Relaxed structures: amorphous Si59B23La18 oxynitride with 49% N

A learned potential made each cell by melting and quenching, and DFT then relaxed it at 0 K.

A cell of the glass, with its volume free (B10La7N29O30Si24), relaxed in r2SCAN+rVV10:
100
Lattice="10.7529 0 0 0 10.7529 0 0 0 10.7529" pbc="T T T"
Si 1.014 9.192 0.017
O 2.008 2.322 0.32
N 7.73 2.77 0.263
La 8.804 0.429 0.49
O 1.347 5.417 0.46
N 2.034 10.449 0.568
N 6.75 9.652 0.813
N 5.544 3.861 0.859
O 10.561 8.766 1.068
Si 4.293 4.986 1.174
O 4.331 9.999 1.31
Si 1.469 1.204 1.363
O 10.666 1.542 1.49
B 5.681 10.329 1.482
B 3.1 10.473 1.571
Si 7.058 3.462 1.716
O 7.913 4.916 2.039
O 10.555 4.636 2.122
La 6.927 7.415 2.147
Si 1.378 5.418 2.243
O 5.932 0.654 2.289
N 2.979 4.776 2.312
O 1.331 7.072 2.32
O 5.086 5.898 2.435
Si 0.003 7.956 2.467
N 2.459 0.541 2.714
O 8.9 0.37 2.862
Si 9.276 5.366 2.867
N 9.392 7.043 2.881
N 7.132 2.591 3.171
B 6.606 1.278 3.308
Si 4.042 5.284 3.626
N 0.256 9.26 3.593
O 3.015 9.022 3.862
Si 1.809 10.094 3.891
Si 9.564 10.136 3.891
O 1.123 5.365 3.979
N 5.707 8.516 3.958
O 8.34 9.089 4.292
N 4.549 3.904 4.403
O 9.062 4.93 4.419
N 6.651 0.539 4.645
Si 4.19 8.193 4.637
La 9.064 2.584 4.679
N 3.625 6.538 4.709
Si 6.779 9.492 4.811
O 0.83 3.14 4.892
B 1.244 4.439 4.966
La 3.029 2.174 5.184
O 9.912 0.238 5.255
N 1.648 0.131 5.362
B 5.457 3.816 5.455
La 9.367 7.075 5.586
B 2.536 6.313 5.659
B 6.22 1.232 5.836
B 0.406 0.384 5.917
O 6.167 4.863 6.038
N 5.593 2.529 6.126
N 2.033 4.955 6.108
N 1.933 7.495 6.238
N 4.183 8.713 6.335
N 6.936 8.854 6.42
B 2.848 8.512 6.787
O 8.694 2.34 6.919
N 6.146 0.578 7.106
O 10.358 5.222 7.122
O 0.216 0.957 7.162
O 8.113 5.812 7.318
Si 5.522 8.302 7.363
Si 6.509 5.397 7.528
O 3.577 1.655 7.558
Si 1.197 4.862 7.646
N 10.243 8.097 7.631
Si 5.181 1.827 7.707
Si 7.092 10.095 7.661
Si 1.122 7.705 7.78
Si 9.459 1.302 7.857
N 5.451 6.703 7.928
B 9.265 5.341 8.018
O 2.257 8.975 7.968
N 8.668 10.531 8.078
O 1.24 3.511 8.486
N 1.602 6.245 8.608
N 6.043 9.256 8.744
Si 9.622 9.206 8.76
La 1.827 1.093 9.019
N 6.221 4.667 9.047
O 5.6 2.153 9.238
O 9.947 1.766 9.324
O 9.315 5.099 9.294
Si 5.409 6.145 9.61
N 0.123 9.95 9.588
O 8.454 8.663 9.825
Si 6.344 3.331 10.131
Si 2.239 6.336 10.196
Si 6.796 8.653 10.158
N 3.882 5.792 10.438
O 1.998 7.918 10.525
La 10.461 3.651 10.596
N 6.297 7.124 10.63

A cell of the glass, with its volume free (B9La8N29O30Si24), relaxed in r2SCAN+rVV10:
100
Lattice="10.9135 0 0 0 10.9135 0 0 0 10.9135" pbc="T T T"
N 5.706 4.185 0.099
N 1.636 1.087 0.165
O 6.276 6.72 0.404
Si 4.978 5.69 0.465
N 3.807 0.624 0.754
O 0.735 7.563 0.759
Si 5.143 10.444 0.861
B 2.367 0.339 1.154
O 8.792 6.345 1.238
N 9.273 10.343 1.331
O 6.421 0.426 1.519
O 10.565 4.239 1.552
O 2.248 3.427 1.719
La 4.544 2.972 1.844
Si 8.014 0.41 1.914
O 4.207 5.529 1.875
La 1.869 5.712 2.07
Si 9.576 5.33 2.246
N 4.579 9.363 2.222
N 1.846 10.517 2.232
La 0.502 1.932 2.456
La 10.745 8.677 2.626
N 8.265 2.071 2.654
B 5.571 8.635 2.823
O 10.552 6.32 3.085
Si 2.962 9.548 3.068
B 7.614 3.416 3.174
O 8.435 4.568 3.16
N 2.142 8.069 3.32
O 6.513 8.045 3.387
O 8.085 10.821 3.538
N 6.316 3.599 3.748
B 8.221 1.271 3.85
N 1.672 2.091 4.348
O 4.312 2.012 4.372
N 3.267 10.361 4.583
Si 2.996 1.128 4.881
O 2.284 5.917 4.925
Si 1.999 7.51 4.9
Si 5.231 3.24 5.048
N 8.147 1.769 5.153
La 6.758 5.94 5.205
O 0.494 7.792 5.474
N 4.451 4.588 5.649
O 6.228 0.206 5.681
B 6.807 1.39 5.677
O 8.827 7.317 5.669
La 7.859 9.463 5.732
O 3.11 8.248 5.803
B 3.498 9.561 5.76
O 9.824 10.759 5.796
Si 1.32 2.475 5.997
O 5.79 7.916 6.021
O 10.643 2.333 6.213
Si 2.958 5.081 6.228
Si 9.403 1.314 6.252
N 6.117 2.499 6.343
N 2.494 1.279 6.531
Si 10.204 7.45 6.539
N 1.613 4.036 6.664
N 7.986 4.628 6.944
N 4.077 10.014 7.028
Si 7.408 3.114 7.31
Si 5.264 8.705 7.348
O 2.881 6.107 7.541
N 10.391 6.092 7.526
O 10.049 8.795 7.486
N 8.398 1.691 7.635
Si 2.755 0.071 7.729
O 1.535 9.919 7.838
Si 0.607 4.8 7.877
N 6.683 9.434 7.924
Si 9.051 5.129 8.16
La 5.627 0.771 8.341
O 10.198 3.886 8.405
Si 0.041 9.818 8.419
O 10.497 0.486 8.487
O 4.662 7.73 8.466
O 5.749 5.6 8.595
O 6.686 3.109 8.818
B 4.833 6.518 9.014
N 3.34 0.831 9.093
Si 9.078 1.106 9.114
Si 2.471 6.238 9.181
N 1.423 4.955 9.364
O 1.659 7.641 9.447
Si 6.561 4.532 9.602
N 8.114 5.423 9.646
Si 7.056 9.407 9.581
N 8.295 10.643 9.684
N 10.814 9.213 10.036
N 3.911 6.199 10.115
O 9.344 2.117 10.317
N 5.634 9.896 10.314
B 2.94 0.925 10.415
La 0.453 3.111 10.42
B 0.777 8.105 10.407
N 8.143 8.293 10.391
Si 9.251 9.622 10.694
Si 7.868 6.69 10.852

A cell of the glass, with its volume free (B9La7N28O30Si24), relaxed in r2SCAN+rVV10:
98
Lattice="10.5777 0 0 0 10.5777 0 0 0 10.5777" pbc="T T T"
O 3.613 8.704 0.159
Si 4.874 1.172 0.502
Si 7.621 10.139 0.486
B 1.906 6.333 0.698
Si 4.291 7.381 0.786
Si 9.122 3.706 0.908
Si 2.83 9.915 0.89
Si 9.656 6.301 1.004
La 10.354 0.914 1.052
O 1.273 9.777 1.091
N 5.981 10.528 1.069
N 0.193 3.25 1.205
O 5.338 4.344 1.195
N 0.711 5.684 1.154
O 2.557 3.965 1.429
O 8.184 2.502 1.504
O 2.992 6.644 1.551
N 8.594 5.146 1.654
O 9.589 7.73 1.754
B 0.984 4.315 1.903
N 4.498 2.033 2.015
N 8.409 10.156 2.042
Si 4.037 3.716 2.051
N 5.32 7.759 2.094
Si 5.346 9.436 2.276
N 3.662 10.03 2.476
Si 8.96 8.765 2.795
La 6.651 5.773 2.997
Si 3.702 1.037 3.203
La 7.152 1.641 3.222
O 0.935 4.435 3.354
O 2.211 1.641 3.47
O 4.363 4.375 3.471
O 7.893 7.883 3.734
O 6.043 9.868 3.703
N 10.405 1.325 3.946
B 10.22 0.039 4.03
N 10.123 9.285 3.966
La 2.951 7.859 4.195
N 0.768 6.962 4.412
O 4.644 1.087 4.524
B 1.178 1.522 4.499
Si 0.215 5.37 4.554
O 9.136 5.293 4.673
N 7.19 3.555 5.24
La 2.736 3.777 5.176
O 4.503 6.528 5.189
Si 0.002 8.186 5.3
Si 5.663 10.321 5.269
Si 7.739 7.882 5.429
N 6.919 6.339 5.619
O 6.755 0.954 5.715
N 1.605 1.71 5.806
Si 8.005 4.948 5.83
O 0.842 4.704 5.86
O 1.369 8.96 5.946
O 6.76 9.107 5.919
O 4.337 9.666 6.008
B 5.493 6.211 6.056
N 9.186 8.097 6.223
Si 6.799 2.462 6.453
Si 0.912 1.529 7.316
O 2.96 4.054 7.397
N 5.195 5.702 7.416
O 8.097 2.091 7.509
N 5.48 2.801 7.514
N 8.542 4.753 7.453
N 0.088 0.112 7.642
Si 1.252 9.453 7.575
Si 4.425 9.761 7.707
O 0.042 2.852 7.78
Si 4.484 4.205 7.847
La 8.298 10.046 7.926
Si 9.094 3.263 8.119
O 4.948 8.267 8.074
N 5.508 0.333 8.246
N 2.8 10.08 8.181
N 0.753 8.106 8.389
B 5.52 1.698 8.564
Si 5.553 6.894 8.606
O 7.233 6.937 8.584
O 2.001 1.715 8.676
B 2.756 0.628 9.102
Si 8.233 5.325 9.081
B 1.459 7.287 9.098
O 4.225 4.246 9.473
La 1.496 4.055 9.583
O 6.782 4.744 9.637
N 9.142 3.868 9.712
B 8.009 7.578 9.695
N 2.122 6.418 9.863
N 5.66 2.184 9.972
N 9.003 6.586 9.986
O 8.486 0.601 10.128
O 5.069 6.664 10.142
N 7.597 8.81 10.072
Si 5.621 3.866 10.238
N 3.312 0.683 10.479

A cell of the glass, with its volume free (B10La7N29O30Si24), relaxed in r2SCAN+rVV10:
100
Lattice="11.0421 0 0 0 11.0421 0 0 0 11.0421" pbc="T T T"
O 7.122 3.364 0.017
N 6.993 0.674 0.247
N 8.713 6.92 0.218
B 1.444 10.235 0.249
Si 3.387 1.577 0.259
N 8.446 9.273 0.266
N 0.409 6.052 0.368
O 6.152 7.689 0.428
N 2.599 0.026 0.621
La 9.325 2.756 0.966
La 4.031 7.98 1.103
Si 7.615 8.005 1.053
O 4.82 5.561 1.153
Si 10.013 6.323 1.223
N 0.994 9.534 1.47
N 3.713 2.136 1.891
Si 7.016 0.547 1.951
N 9.276 5.018 1.972
O 10.405 7.688 2.09
B 4.966 4.884 2.225
O 8.608 0.718 2.254
B 0.461 8.458 2.315
Si 2.235 10.54 2.278
O 6.292 10.16 2.358
O 7.634 8.013 2.668
O 6.298 1.758 2.778
N 3.352 9.394 2.833
Si 4.918 2.541 3.146
O 1.806 3.495 3.148
N 1.542 0.721 3.198
Si 2.575 2.039 3.211
N 5.169 4.236 3.349
O 3.365 7.056 3.32
B 2.688 8.276 3.387
N 10.187 2.946 3.508
Si 6.786 9.113 3.547
Si 9.473 4.539 3.552
N 1.208 8.247 3.573
La 10.227 0.573 3.854
Si 0.563 3.714 4.165
O 10.849 5.225 4.27
N 3.867 1.99 4.435
O 5.74 8.284 4.403
O 7.764 10.128 4.39
O 8.192 4.645 4.54
La 4.623 6.483 5.205
Si 0.752 8.413 5.181
O 10.724 9.747 5.253
N 1.039 3.511 5.733
O 9.009 0.805 5.924
Si 7.828 10.746 5.91
Si 3.594 1.362 6.043
O 6.808 2.955 6.11
Si 7.689 4.319 6.056
N 2.241 8.664 6.061
N 10.724 7.531 6.222
N 3.997 10.71 6.213
O 1.999 1.343 6.363
N 6.375 0.378 6.49
N 6.647 5.615 6.47
Si 9.981 9.018 6.593
B 5.334 10.414 6.616
B 1.224 2.466 6.662
B 3.119 9.687 6.697
N 8.328 9.34 6.813
La 0.008 5.234 6.98
O 8.966 4.182 7.065
O 5.701 9.163 7.104
Si 6.147 1.959 7.25
N 4.414 2.159 7.408
B 6.933 6.475 7.425
N 3.138 6.391 7.509
Si 2.421 7.888 7.627
O 10.744 9.908 7.78
N 0.551 2.565 7.912
Si 7.1 8.927 7.958
O 3.259 9.257 8.035
La 9.414 1.761 8.084
N 7.09 7.294 8.461
N 6.984 2.145 8.703
O 1.168 7.85 8.668
Si 3.085 5.412 8.887
O 1.585 4.674 8.97
Si 4.014 2.74 9.073
Si 0.204 9.097 9.075
N 4.395 4.427 9.178
O 7.162 10.017 9.152
Si 1.081 3.082 9.408
O 9.974 8.276 9.61
O 9.284 0.498 9.985
N 2.507 2.394 9.99
O 0.948 10.122 10.04
N 4.797 1.837 10.326
Si 6.47 2 10.311
O 10.801 3.098 10.34
La 6.409 5.428 10.281
O 2.764 6.401 10.349
Si 8.013 10.653 10.412
B 9.128 8.193 10.645
B 1.533 6.189 10.838

A cell of the glass, with its volume free (B9La8N29O30Si24), relaxed in r2SCAN+rVV10:
100
Lattice="10.9597 0 0 0 10.9597 0 0 0 10.9597" pbc="T T T"
Si 0.653 8.796 0.07
N 7.533 1.166 0.242
O 10.502 3.321 0.198
Si 0.355 1.958 0.541
Si 3.321 3.078 0.469
N 2.085 9.59 0.612
N 7.463 7.364 0.691
La 8.615 9.94 0.723
O 3.036 4.649 0.839
Si 5.771 7.913 0.833
N 5.78 9.604 1.001
N 0.759 5.998 1.152
N 10.533 8.518 1.358
O 7.351 4.754 1.576
Si 7.384 1.508 1.808
O 3.727 2.218 1.769
Si 7.903 6.246 1.949
B 2.347 9.247 1.885
Si 1.969 5.128 1.978
B 5.127 10.3 1.951
O 0.22 1.536 2.068
Si 10.758 7.06 2.137
O 5.081 7.249 2.165
O 9.428 6.165 2.303
B 6.466 4.079 2.374
O 8.066 0.369 2.724
N 6.568 2.678 2.665
O 1.483 3.751 2.666
N 4.552 10.943 2.952
O 5.49 4.774 3.054
O 2.652 6.061 3.126
N 2.613 8.817 3.108
Si 3.676 1.452 3.202
Si 0.73 2.468 3.336
Si 5.584 6.359 3.44
O 7.229 6.726 3.364
O 0.404 7.177 3.652
Si 2.02 7.419 3.842
N 2.076 1.406 3.926
B 5.981 2.579 4.077
O 4.636 2.31 4.21
N 10.319 2.894 4.2
La 8.665 1.05 4.913
N 5.216 6.828 4.971
La 4.438 9.249 5.037
N 6.827 2.842 5.164
Si 1.807 0.563 5.436
O 2.389 7.555 5.403
O 9.197 9.684 5.45
O 0.727 10.272 5.476
Si 10.132 3.938 5.563
O 9.269 5.302 5.735
La 8.073 7.492 5.946
N 0.856 4.367 6.132
B 5.447 6.024 6.118
N 3.239 0.041 6.165
B 1.249 3.119 6.233
N 6.491 9.928 6.247
O 4.961 4.675 6.339
N 1.065 1.789 6.38
Si 5.911 3.312 6.496
Si 10.447 9.804 6.486
N 9.608 2.578 6.663
O 5.059 2.019 6.995
B 7.027 10.855 7.028
O 6.228 6.513 7.126
La 1.358 6.559 7.189
B 10.77 1.698 7.298
N 10.378 8.265 7.314
Si 3.926 0.929 7.389
N 10.372 0.207 7.601
N 7.612 0.938 7.701
Si 8.312 2.509 7.752
N 6.894 3.562 7.901
O 3.407 7.014 8.13
O 3.054 2.075 8.245
O 4.514 10.932 8.596
N 0.286 2.308 8.671
B 7.695 4.38 8.886
Si 9.832 8.171 8.921
La 4.895 5.494 9.014
O 1.598 0.086 9.139
N 8.886 3.562 9.052
O 8.114 8.2 9.052
Si 10.878 0.017 9.22
Si 1.819 1.74 9.188
O 0.588 4.905 9.415
Si 10.501 3.594 9.538
N 7.222 5.513 9.542
La 3.404 8.922 9.476
La 5.966 1.567 9.598
N 9.786 6.732 9.943
N 1.302 7.583 9.919
N 10.424 9.475 9.858
Si 8.072 6.824 10.063
O 4.52 3.241 10.351
Si 0.425 6.23 10.426
O 4.989 7.442 10.459
O 10.531 0.75 10.698
N 1.947 2.227 10.811

A cell of the glass, with its volume free (B9La7N28O30Si24), relaxed in r2SCAN+rVV10:
98
Lattice="10.9743 0 0 0 10.9743 0 0 0 10.9743" pbc="T T T"
N 9.441 8.11 0.004
O 1.031 8.45 0.045
Si 2.215 3.307 0.268
La 8.043 5.962 0.519
N 10.679 5.795 0.577
O 6.683 7.743 0.831
B 5.387 7.957 0.78
O 10.106 0.536 1.103
O 5.331 5.409 1.318
O 7.524 1.217 1.518
Si 6.945 2.795 1.473
O 4.718 8.844 1.605
N 8.239 3.871 1.68
O 4.309 0.485 1.816
O 2.273 2.959 1.831
Si 8.952 0.817 2.18
Si 0.156 5.742 2.224
O 1.786 5.677 2.278
La 0.014 9.346 2.292
Si 4.807 10.137 2.554
N 5.802 3.118 2.702
Si 5.495 4.756 2.828
O 10.648 7.188 2.762
O 10.579 4.386 2.902
O 8.792 10.291 2.867
Si 9.135 3.626 3.096
O 9.333 1.944 3.29
O 6.209 10.38 3.284
La 3.655 2.177 3.414
O 3.997 4.76 3.514
Si 2.696 5.739 3.593
O 6.368 5.926 3.564
O 3.188 7.272 3.641
O 3.768 9.779 3.843
O 7.563 8.277 3.941
O 1.142 10.399 3.946
Si 7.595 9.898 3.969
N 8.451 4.041 4.541
Si 6.748 7.07 4.658
Si 3.748 8.326 4.718
O 1.953 5.209 4.887
Si 2.293 10.409 5.052
N 5.242 7.791 5.324
O 7.951 10.724 5.263
O 10.464 5.939 5.485
N 2.812 0.925 5.578
Si 9.017 5.177 5.604
N 5.365 1.475 5.942
La 7.719 1.939 5.858
N 7.847 6.454 5.853
N 2.622 8.925 5.856
Si 0.95 5.525 6.141
B 4.022 1.073 6.363
N 0.703 4.058 6.938
N 9.142 4.158 7.022
N 1.674 6.75 7.074
Si 5.206 7.757 7.054
B 10.443 3.447 7.221
B 2.378 8.173 7.21
B 5.518 0.929 7.335
N 5.746 6.184 7.441
Si 7.354 6.865 7.426
N 6.771 8.461 7.562
O 3.959 3.999 7.721
O 10.372 2.157 7.762
N 4.129 0.93 7.853
La 2.138 2.513 7.926
N 3.836 8.171 7.912
N 6.677 0.468 8.018
Si 5.319 4.712 8.033
B 0.981 7.127 8.264
N 6.768 3.746 8.408
N 1.35 8.564 8.358
Si 8.372 4.482 8.472
Si 6.961 9.871 8.545
O 8.162 6.16 8.64
N 0.24 6.368 9.251
Si 4.253 8.528 9.519
N 8.353 10.02 9.513
O 5.628 9.48 9.612
B 6.285 3.651 9.794
N 9.261 4.117 9.822
O 5.388 4.878 9.816
Si 1.58 9.453 9.765
N 0.983 0.074 9.929
La 9.703 1.575 9.933
Si 10.827 4.79 10.094
O 3.186 9.634 10.114
La 5.016 0.786 10.188
B 1.922 0.932 10.324
N 0.836 3.44 10.258
B 8.868 9.061 10.25
N 2.867 1.866 10.452
N 4.482 7.288 10.696
Si 10.871 7.265 10.666
N 6.417 2.78 10.814
O 3.106 4.695 10.941
Si 4.408 5.613 10.97
